Relaxed surfaces of Bi5O2S5 (C2/m)

Miller indices refer to the conventional cell with roughly a = 12.9 Å, b = 4.0 Å, c = 11.3 Å, beta = 108.5°. A slab's termination, or an adsorbate's site, needn't be the most stable one. Unless it was free, the lattice is the bulk crystal's, which may come from another functional.

A (001) slab with Bi2S3 beyond the crystal's formula (7 Bi, 2 O and 8 S atoms), relaxed in r2SCAN:
17
Lattice="3.9805 0 0 -1.9903 6.4597 0 0 0 28.2289" pbc="T T F"
S 0 1.101 7.299
Bi 1.99 2.784 7.874
S 0 4.776 9.114
Bi 1.99 6.44 9.923
S 1.99 2.063 10.317
O 1.99 5.188 12.011
Bi 0 3.891 12.066
S 1.99 1.879 13.512
Bi 0 0 14.114
S 0 4.58 14.717
O 0 1.272 16.218
Bi 1.99 2.569 16.163
S 0 4.396 17.912
Bi 0 0.02 18.306
S 1.99 1.683 19.115
Bi 0 3.675 20.355
S 1.99 5.359 20.93

A (001) slab with BiS2 beyond the crystal's formula (6 Bi, 2 O and 7 S atoms), relaxed in r2SCAN:
15
Lattice="3.9805 0 0 -1.9903 6.4597 0 0 0 26.3023" pbc="T T F"
S 1.99 1.598 7.112
Bi 1.99 6.449 7.934
S 0 4.241 8.317
Bi 1.99 2.748 9.488
O 0 1.095 9.724
S 0 4.587 11.666
Bi 0 0.011 12.16
S 1.99 1.8 13.151
Bi 0 3.588 14.142
S 1.99 5.473 14.636
O 0 2.505 16.578
Bi 1.99 0.851 16.814
S 1.99 5.818 17.985
Bi 0 3.61 18.368
S 1.99 2.002 19.19

A (001) slab (5 Bi, 2 O and 5 S atoms), relaxed in RPBE with the first 4 atoms held:
12
Lattice="4.0336 0 0 -2.0168 6.675 0 0 0 23.693" pbc="T T F"
S 0 4.748 9.942
Bi 2.017 2.534 11.379
O 0 1.315 11.513
S 0 4.905 13.357
O 2.017 5.316 7.33
Bi 0 4.164 7.441
S 2.017 1.903 8.618
Bi 0 0.008 9.24
Bi 0 0.227 13.829
S 2.017 2.067 14.442
Bi 0 4.041 15.765
S 2.017 5.725 16.45

A (001) slab (5 Bi, 2 O and 5 S atoms), relaxed in RPBE with the first 7 atoms held:
12
Lattice="4.0336 0 0 -2.0168 6.675 0 0 0 23.693" pbc="T T F"
O 2.017 5.316 6.08
Bi 0 4.164 6.191
S 2.017 1.903 7.368
Bi 0 0.008 7.99
S 0 4.748 8.692
Bi 2.017 2.534 10.129
O 0 1.315 10.263
S 0 4.877 11.942
Bi 0 0.191 12.487
S 2.017 2.013 13.136
Bi 0 4.013 14.378
S 2.017 5.67 15.106

A (001) slab (5 Bi, 2 O and 5 S atoms), relaxed in RPBE with the first 7 atoms held:
12
Lattice="4.0336 0 0 -2.0168 6.675 0 0 0 23.693" pbc="T T F"
S 2.017 5.725 5.993
Bi 0 4.041 6.678
S 2.017 2.067 8.001
Bi 0 0.227 8.614
S 0 4.905 9.086
O 0 1.315 10.93
Bi 2.017 2.534 11.064
S 0 4.757 12.41
Bi 2.017 6.673 13.164
S 2.017 1.897 13.813
Bi 0 4.139 14.921
O 2.017 5.287 15.053

A (001) slab with N added as an adsorbate (10 Bi, 1 N, 4 O and 10 S atoms), relaxed in RPBE with the first 14 atoms held:
25
Lattice="2.0168 6.675 0 -8.0673 0 0 0 0 23.693" pbc="T T F"
S -6.05 5.725 5.993
S -2.017 5.725 5.993
Bi -4.034 4.041 6.678
Bi 0 4.041 6.678
S -6.05 2.067 8.001
S -2.017 2.067 8.001
Bi -4.034 0.227 8.614
Bi 0 0.227 8.614
S -4.034 4.905 9.086
S 0 4.905 9.086
O -4.034 1.315 10.93
O 0 1.315 10.93
Bi -6.05 2.534 11.064
Bi -2.017 2.534 11.064
S -0.21 4.611 12.491
S -4.047 4.394 12.61
Bi -6.107 6.301 12.902
Bi -3.989 0.085 13.631
S -1.876 1.686 13.733
S -6.52 1.865 13.741
N -5.187 1.769 14.787
Bi -0.071 3.999 15.05
O -6.133 4.993 15.002
Bi -4.288 3.764 15.115
O -1.482 5.586 15.363

A (001) slab with N added as an adsorbate (10 Bi, 1 N, 4 O and 10 S atoms), relaxed in RPBE with the first 14 atoms held:
25
Lattice="2.0168 6.675 0 -8.0673 0 0 0 0 23.693" pbc="T T F"
S -6.05 5.725 5.993
S -2.017 5.725 5.993
Bi -4.034 4.041 6.678
Bi 0 4.041 6.678
S -6.05 2.067 8.001
S -2.017 2.067 8.001
Bi -4.034 0.227 8.614
Bi 0 0.227 8.614
S -4.034 4.905 9.086
S 0 4.905 9.086
O -4.034 1.315 10.93
O 0 1.315 10.93
Bi -6.05 2.534 11.064
Bi -2.017 2.534 11.064
S -3.941 4.296 12.564
S -0.099 4.48 12.674
Bi -2.164 6.537 13.052
Bi -5.928 6.37 13.159
S -1.952 1.481 13.73
S -6.096 1.699 13.74
N -2.033 2.526 14.998
O -5.685 5.502 15.092
Bi -4.07 4.028 15.215
Bi -0.5 4.087 15.211
O -2.274 5.424 15.188

A (001) slab (10 Bi, 4 O and 10 S atoms), relaxed in RPBE with the first 14 atoms held:
24
Lattice="2.0168 6.675 0 -8.0673 0 0 0 0 23.693" pbc="T T F"
S -6.05 5.725 5.993
S -2.017 5.725 5.993
Bi -4.034 4.041 6.678
Bi 0 4.041 6.678
S -6.05 2.067 8.001
S -2.017 2.067 8.001
Bi -4.034 0.227 8.614
Bi 0 0.227 8.614
S -4.034 4.905 9.086
S 0 4.905 9.086
O -4.034 1.315 10.93
O 0 1.315 10.93
Bi -6.05 2.534 11.064
Bi -2.017 2.534 11.064
S -4.045 4.745 12.42
S -0.002 4.738 12.385
Bi -2.023 6.664 13.161
Bi 2.006 6.668 13.166
S -6.044 1.883 13.812
S -2.029 1.882 13.807
Bi -0.008 4.09 14.893
Bi -4.045 4.174 14.939
O -6.113 5.28 15.048
O -1.976 5.275 15.042

A (001) slab with C added as an adsorbate (10 Bi, 1 C, 4 O and 10 S atoms), relaxed in RPBE with the first 14 atoms held:
25
Lattice="2.0168 6.675 0 -8.0673 0 0 0 0 23.693" pbc="T T F"
S -6.05 5.725 5.993
S -2.017 5.725 5.993
Bi -4.034 4.041 6.678
Bi 0 4.041 6.678
S -6.05 2.067 8.001
S -2.017 2.067 8.001
Bi -4.034 0.227 8.614
Bi 0 0.227 8.614
S -4.034 4.905 9.086
S 0 4.905 9.086
O -4.034 1.315 10.93
O 0 1.315 10.93
Bi -6.05 2.534 11.064
Bi -2.017 2.534 11.064
S -4.169 4.475 12.448
S -0.068 4.257 12.492
Bi -2.04 6.212 12.884
S -5.857 1.586 13.672
S -2.46 1.725 13.71
Bi -7.993 0.036 13.82
C -1.15 1.699 14.843
O -2.056 4.999 14.918
Bi -0.236 3.673 15.121
Bi -3.985 3.911 15.05
O -5.262 5.534 15.471

A (001) slab with C added as an adsorbate (10 Bi, 1 C, 4 O and 10 S atoms), relaxed in RPBE with the first 14 atoms held:
25
Lattice="2.0168 6.675 0 -8.0673 0 0 0 0 23.693" pbc="T T F"
S -6.05 5.725 5.993
S -2.017 5.725 5.993
Bi -4.034 4.041 6.678
Bi 0 4.041 6.678
S -6.05 2.067 8.001
S -2.017 2.067 8.001
Bi -4.034 0.227 8.614
Bi 0 0.227 8.614
S -4.034 4.905 9.086
S 0 4.905 9.086
O -4.034 1.315 10.93
O 0 1.315 10.93
Bi -6.05 2.534 11.064
Bi -2.017 2.534 11.064
S -0.119 4.185 12.288
S -3.935 4.225 12.556
Bi -6.14 6.32 12.779
Bi -2.059 6.344 12.877
S -1.913 1.447 13.593
C -6.177 0.284 13.854
S -5.991 2.028 13.968
O -6.449 5.218 14.816
Bi -0.068 3.832 14.87
O -1.769 5.31 14.889
Bi -4.092 5.012 15.147

A (001) slab with C added as an adsorbate (10 Bi, 1 C, 4 O and 10 S atoms), relaxed in RPBE with the first 14 atoms held:
25
Lattice="2.0168 6.675 0 -8.0673 0 0 0 0 23.693" pbc="T T F"
S -6.05 5.725 5.993
S -2.017 5.725 5.993
Bi -4.034 4.041 6.678
Bi 0 4.041 6.678
S -6.05 2.067 8.001
S -2.017 2.067 8.001
Bi -4.034 0.227 8.614
Bi 0 0.227 8.614
S -4.034 4.905 9.086
S 0 4.905 9.086
O -4.034 1.315 10.93
O 0 1.315 10.93
Bi -6.05 2.534 11.064
Bi -2.017 2.534 11.064
S -3.954 4.533 12.247
S 0.148 4.517 12.76
Bi -1.974 6.617 13.046
Bi -5.954 6.445 13.497
S -2.037 1.753 13.664
S -5.919 1.745 13.783
Bi -4.131 4.015 14.781
O -2.203 5.28 15.036
Bi -0.465 3.979 15.232
C 0.983 6.045 15.737
O 1.128 6.493 16.825

A (001) slab (10 Bi, 4 O and 10 S atoms), relaxed in RPBE with the first 14 atoms held:
24
Lattice="2.0168 6.675 0 -8.0673 0 0 0 0 23.693" pbc="T T F"
S -6.05 5.725 5.993
S -2.017 5.725 5.993
Bi -4.034 4.041 6.678
Bi 0 4.041 6.678
S -6.05 2.067 8.001
S -2.017 2.067 8.001
Bi -4.034 0.227 8.614
Bi 0 0.227 8.614
S -4.034 4.905 9.086
S 0 4.905 9.086
O -4.034 1.315 10.93
O 0 1.315 10.93
Bi -6.05 2.534 11.064
Bi -2.017 2.534 11.064
S -0.068 4.431 12.284
S -4.047 4.472 12.42
Bi -4.07 0.003 13.013
Bi -6.066 6.337 13.547
S -2.034 1.654 13.677
S -6.004 1.762 13.723
Bi -0.014 4.271 14.888
Bi -3.748 3.998 15.002
O -1.962 5.324 14.983
O -5.095 5.538 15.379

A (001) slab with H added as an adsorbate (10 Bi, 1 H, 4 O and 10 S atoms), relaxed in RPBE with the first 14 atoms held:
25
Lattice="2.0168 6.675 0 -8.0673 0 0 0 0 23.693" pbc="T T F"
S -6.05 5.725 5.993
S -2.017 5.725 5.993
Bi -4.034 4.041 6.678
Bi 0 4.041 6.678
S -6.05 2.067 8.001
S -2.017 2.067 8.001
Bi -4.034 0.227 8.614
Bi 0 0.227 8.614
S -4.034 4.905 9.086
S 0 4.905 9.086
O -4.034 1.315 10.93
O 0 1.315 10.93
Bi -6.05 2.534 11.064
Bi -2.017 2.534 11.064
S 0.04 4.42 12.38
S -4.022 4.399 12.885
Bi -2.037 6.616 12.95
Bi -6.051 6.431 13.071
S -2.003 1.57 13.645
S -6.046 1.585 13.784
Bi 0.381 4.41 14.94
O -1.639 5.415 15.081
Bi -3.21 3.929 15.332
H -4.581 6.071 16.166
O -4.625 5.131 16.419

A (001) slab with H added as an adsorbate (10 Bi, 1 H, 4 O and 10 S atoms), relaxed in RPBE with the first 14 atoms held:
25
Lattice="2.0168 6.675 0 -8.0673 0 0 0 0 23.693" pbc="T T F"
S -6.05 5.725 5.993
S -2.017 5.725 5.993
Bi -4.034 4.041 6.678
Bi 0 4.041 6.678
S -6.05 2.067 8.001
S -2.017 2.067 8.001
Bi -4.034 0.227 8.614
Bi 0 0.227 8.614
S -4.034 4.905 9.086
S 0 4.905 9.086
O -4.034 1.315 10.93
O 0 1.315 10.93
Bi -6.05 2.534 11.064
Bi -2.017 2.534 11.064
S -4.063 4.547 12.306
S 0.047 4.621 12.714
Bi -2.048 6.608 13.045
Bi -6.005 6.557 13.156
S -2.059 1.721 13.701
S -6 1.741 13.763
Bi -4.037 3.94 14.854
O -2.28 5.269 15.021
O -5.739 5.292 15.05
Bi -0.077 4.572 15.345
H 0.032 6.36 15.692
